Relaxed structures: F-43m CdSe(110) on P-4m2 InGaAs2(100) [zincblende (110)]

3 cells of CdSe(110) on 3 of InGaAs2(100), with [1-1-2] along [011]; the film is strained by −3.0% and −4.5% in the plane and +4.0% along its normal. The learned potential PET-MAD placed the film on the substrate, for up to three pairs of terminations. DFT then relaxed up to 6 Å on each side of the interface, with the rest of the substrate held and the rest of the film rigid, and the same atoms of each slab alone.

The interface (36 As, 33 Cd, 18 Ga, 18 In and 33 Se atoms), relaxed in r2SCAN+rVV10:
138
Lattice="4.1287 5.929 0 -8.2574 5.929 0 0 0 61.44" pbc="T T F"
As -0.004 1.472 6.725
As -4.133 7.401 6.725
As -0.004 7.401 6.725
Ga -2.068 2.571 7.494
Ga -6.197 8.5 7.494
Ga -2.068 8.5 7.494
In 0.001 0.029 8.96
In -4.128 5.958 8.96
In 0.001 5.958 8.96
As -2.065 4.346 9.154
As 2.063 4.346 9.154
As -2.065 10.274 9.154
As 0.002 1.565 11.13
As -4.127 7.494 11.13
As 0.002 7.494 11.13
Ga -2.063 2.944 11.196
Ga -6.191 8.873 11.196
Ga -2.063 8.873 11.196
In 0 0 13.232
As -2.064 4.327 13.232
As 2.064 4.327 13.232
In -4.129 5.929 13.232
In 0 5.929 13.232
As -2.064 10.256 13.232
As 0 1.602 15.296
Ga -2.064 2.965 15.296
Ga 2.064 2.965 15.296
As -4.129 7.531 15.296
As 0 7.531 15.296
Ga -2.064 8.893 15.296
In 0 0 17.36
As -2.064 4.327 17.36
As 2.064 4.327 17.36
In -4.129 5.929 17.36
In 0 5.929 17.36
As -2.064 10.256 17.36
As 0 1.602 19.425
Ga -2.064 2.965 19.425
Ga 2.064 2.965 19.425
As -4.129 7.531 19.425
As 0 7.531 19.425
Ga -2.064 8.893 19.425
In 0 0 21.489
As -2.064 4.327 21.489
As 2.064 4.327 21.489
In -4.129 5.929 21.489
In 0 5.929 21.489
As -2.064 10.256 21.489
As 0 1.602 23.553
Ga -2.064 2.965 23.553
Ga 2.064 2.965 23.553
As -4.129 7.531 23.553
As 0 7.531 23.553
Ga -2.064 8.893 23.553
As 2.062 4.338 25.611
As -2.052 4.375 25.576
In -4.158 5.928 25.639
As -2.082 10.225 25.607
In -4.121 11.842 25.599
In 0.019 5.973 25.655
As 0.001 1.586 27.637
Ga 2.022 2.935 27.639
Ga -1.988 3.017 27.61
As 0.022 7.647 27.686
Ga -2.152 8.858 27.654
As -4.206 7.467 27.764
As 2.16 4.545 29.513
As -1.944 4.394 29.631
In -4.227 5.644 29.674
In 0.035 6.064 29.739
As -2.229 10.108 29.712
In 0.18 0.28 29.891
Se 2.423 3.525 31.719
Cd -3.173 8.793 31.777
Cd -2.509 3.879 32.117
Se 0.637 7.337 32.051
Se -3.961 6.223 32.252
Cd 3.139 6.341 32.289
Cd 1.101 3.372 34.114
Cd -5.564 5.574 34.233
Se -1.197 4.558 34.304
Se -2.356 9.038 34.295
Se 0.382 0.869 34.45
Cd -0.625 7.098 34.353
Se 2.32 3.819 36.447
Se 0.891 7.676 36.468
Cd -3.689 8.425 36.489
Cd -2.412 4.218 36.614
Se -4.409 5.902 36.581
Cd 3.114 6.301 36.594
Se 0.32 0.877 38.773
Cd 1.104 3.368 38.774
Se -1.057 4.83 38.773
Cd -5.777 5.344 38.774
Cd -0.272 7.32 38.774
Se -2.433 8.782 38.773
Se 2.384 3.841 41.021
Cd -2.336 4.356 41.022
Se -4.497 5.818 41.021
Cd 3.169 6.332 41.022
Se 1.008 7.794 41.021
Cd -3.712 8.308 41.022
Se 0.32 0.877 43.269
Cd 1.104 3.368 43.269
Se -1.057 4.83 43.269
Cd -5.777 5.344 43.269
Cd -0.272 7.32 43.269
Se -2.433 8.782 43.269
Se 2.384 3.841 45.517
Cd -2.336 4.356 45.517
Se -4.497 5.818 45.517
Cd 3.169 6.332 45.517
Se 1.008 7.794 45.517
Cd -3.712 8.308 45.517
Se 0.32 0.877 47.765
Cd 1.104 3.368 47.765
Se -1.057 4.83 47.765
Cd -5.777 5.344 47.765
Cd -0.272 7.32 47.765
Se -2.433 8.782 47.765
Cd -2.387 4.338 49.953
Cd 3.117 6.314 49.953
Cd -3.764 8.291 49.953
Se 2.33 3.822 50.055
Se -4.551 5.799 50.055
Se 0.954 7.775 50.055
Se 0.319 0.882 52.167
Se -1.057 4.835 52.167
Se -2.433 8.788 52.167
Cd 1.109 3.377 52.395
Cd -5.772 5.353 52.395
Cd -0.267 7.33 52.395
Cd -2.784 4.191 53.954
Cd 2.721 6.168 53.954
Cd -4.16 8.144 53.954
Se 2.213 3.777 54.726
Se -4.668 5.753 54.726
Se 0.837 7.729 54.726

The strained slab of F-43m CdSe(110) alone (33 Cd and 33 Se atoms), relaxed in r2SCAN+rVV10:
66
Lattice="4.1287 5.929 0 -8.2574 5.929 0 0 0 36" pbc="T T F"
Se 2.217 3.772 6.542
Se -4.664 5.749 6.542
Se 0.841 7.725 6.542
Cd -2.781 4.188 7.312
Cd 2.724 6.164 7.312
Cd -4.157 8.14 7.312
Cd 1.113 3.376 8.876
Cd -5.768 5.353 8.876
Cd -0.263 7.329 8.876
Se 0.321 0.88 9.1
Se -1.055 4.833 9.1
Se -2.431 8.786 9.1
Se 2.333 3.815 11.216
Se -4.548 5.791 11.216
Se 0.957 7.768 11.216
Cd -2.382 4.329 11.314
Cd 3.123 6.305 11.314
Cd -3.758 8.281 11.314
Se 0.319 0.869 13.505
Cd 1.104 3.36 13.505
Se -1.057 4.822 13.505
Cd -5.777 5.336 13.505
Cd -0.272 7.313 13.505
Se -2.433 8.775 13.505
Se 2.383 3.834 15.753
Cd -2.337 4.348 15.753
Se -4.498 5.81 15.753
Cd 3.168 6.325 15.753
Se 1.007 7.787 15.753
Cd -3.713 8.301 15.753
Se 0.319 0.869 18.001
Cd 1.104 3.36 18.001
Se -1.057 4.822 18.001
Cd -5.777 5.336 18.001
Cd -0.272 7.313 18.001
Se -2.433 8.775 18.001
Se 2.383 3.834 20.249
Cd -2.337 4.348 20.249
Se -4.498 5.81 20.249
Cd 3.168 6.325 20.249
Se 1.007 7.787 20.249
Cd -3.713 8.301 20.249
Se 0.319 0.869 22.497
Cd 1.104 3.36 22.497
Se -1.057 4.822 22.497
Cd -5.777 5.336 22.497
Cd -0.272 7.313 22.497
Se -2.433 8.775 22.497
Cd -2.388 4.331 24.685
Cd 3.117 6.307 24.685
Cd -3.764 8.284 24.685
Se 2.33 3.815 24.786
Se -4.552 5.791 24.786
Se 0.953 7.768 24.786
Se 0.318 0.875 26.898
Se -1.058 4.828 26.898
Se -2.434 8.78 26.898
Cd 1.109 3.37 27.126
Cd -5.772 5.346 27.126
Cd -0.268 7.322 27.126
Cd -2.785 4.184 28.686
Cd 2.72 6.16 28.686
Cd -4.161 8.137 28.686
Se 2.213 3.769 29.458
Se -4.668 5.745 29.458
Se 0.836 7.722 29.458

The interface (36 As, 33 Cd, 18 Ga, 18 In and 33 Se atoms), relaxed in r2SCAN+rVV10:
138
Lattice="4.1287 5.929 0 -8.2574 5.929 0 0 0 61.44" pbc="T T F"
As -2.07 4.101 6.817
As 2.058 4.101 6.817
As -2.07 10.031 6.817
In -4.135 5.509 7.455
In -0.006 5.509 7.455
In -4.135 11.438 7.455
Ga -2.063 2.978 9.017
Ga 2.066 2.978 9.017
Ga -2.063 8.907 9.017
As 0 1.605 9.063
As -4.128 7.534 9.063
As 0 7.534 9.063
As -2.064 4.307 11.132
As 2.065 4.307 11.132
As -2.064 10.236 11.132
In -4.128 5.923 11.155
In 0.001 5.923 11.155
In -4.128 11.852 11.155
As 0 1.602 13.204
Ga -2.064 2.965 13.204
Ga 2.064 2.965 13.204
As -4.129 7.531 13.204
As 0 7.531 13.204
Ga -2.064 8.893 13.204
In 0 0 15.269
As -2.064 4.327 15.269
As 2.064 4.327 15.269
In -4.129 5.929 15.269
In 0 5.929 15.269
As -2.064 10.256 15.269
As 0 1.602 17.333
Ga -2.064 2.965 17.333
Ga 2.064 2.965 17.333
As -4.129 7.531 17.333
As 0 7.531 17.333
Ga -2.064 8.893 17.333
In 0 0 19.398
As -2.064 4.327 19.398
As 2.064 4.327 19.398
In -4.129 5.929 19.398
In 0 5.929 19.398
As -2.064 10.256 19.398
As 0 1.602 21.462
Ga -2.064 2.965 21.462
Ga 2.064 2.965 21.462
As -4.129 7.531 21.462
As 0 7.531 21.462
Ga -2.064 8.893 21.462
In 0 0 23.526
As -2.064 4.327 23.526
As 2.064 4.327 23.526
In -4.129 5.929 23.526
In 0 5.929 23.526
As -2.064 10.256 23.526
Ga -2.025 2.943 25.552
Ga 2.044 2.955 25.552
As -4.159 7.521 25.565
As 0.015 7.547 25.623
Ga -2.088 8.874 25.593
As 0.012 1.547 25.661
As -1.984 4.472 27.482
In -4.194 5.824 27.536
As 2.037 4.302 27.591
As -2.097 10.157 27.702
In 0.113 6.042 27.775
In -4.136 11.785 27.764
Ga -2.117 3.086 29.431
As -4.239 7.338 29.573
As 0.009 1.794 29.703
Ga -2.124 8.625 29.672
Ga -6.08 9.014 29.718
As 0.1 7.545 29.959
Se -1.865 4.563 31.678
Cd 2.982 4.282 31.776
Cd -3.655 6.538 31.948
Se -0.368 0.932 31.952
Se -2.745 9.205 32.022
Cd -2.776 2.109 32.313
Cd -0.59 5.061 33.964
Cd -7.084 7.467 34.102
Se 1.821 4.051 34.161
Se -4.889 6.066 34.212
Cd -1.579 9.531 34.321
Se 0.154 7.587 34.504
Se -0.154 0.977 36.349
Cd 3.033 4.46 36.445
Se -1.65 4.824 36.411
Cd -2.378 2.326 36.474
Cd -3.697 6.442 36.524
Se -3.029 8.962 36.451
Se 1.792 3.921 38.685
Cd -0.37 5.383 38.686
Se -5.09 5.898 38.685
Cd -7.251 7.36 38.686
Se 0.415 7.874 38.685
Cd -1.746 9.336 38.686
Se -0.273 0.957 40.933
Cd -2.434 2.419 40.934
Se -1.649 4.909 40.933
Cd -3.81 6.372 40.934
Se -3.025 8.862 40.933
Cd -5.186 10.324 40.934
Se 1.792 3.921 43.181
Cd -0.37 5.383 43.181
Se -5.09 5.898 43.181
Cd -7.251 7.36 43.181
Se 0.415 7.874 43.181
Cd -1.746 9.336 43.181
Se -0.273 0.957 45.429
Cd -2.434 2.419 45.429
Se -1.649 4.909 45.429
Cd -3.81 6.372 45.429
Se -3.025 8.862 45.429
Cd -5.186 10.324 45.429
Se 1.792 3.921 47.677
Cd -0.37 5.383 47.677
Se -5.09 5.898 47.677
Cd -7.251 7.36 47.677
Se 0.415 7.874 47.677
Cd -1.746 9.336 47.677
Cd -2.382 2.436 49.865
Cd -3.759 6.389 49.865
Cd -5.135 10.342 49.865
Se -0.219 0.976 49.967
Se -1.595 4.928 49.967
Se -2.972 8.881 49.967
Se 1.792 3.916 52.079
Se -5.089 5.892 52.079
Se 0.416 7.869 52.079
Cd -0.374 5.374 52.307
Cd -7.256 7.35 52.307
Cd -1.751 9.326 52.307
Cd -1.986 2.583 53.866
Cd -3.362 6.536 53.866
Cd -4.738 10.489 53.866
Se -0.102 1.022 54.638
Se -1.478 4.974 54.638
Se -2.854 8.927 54.638
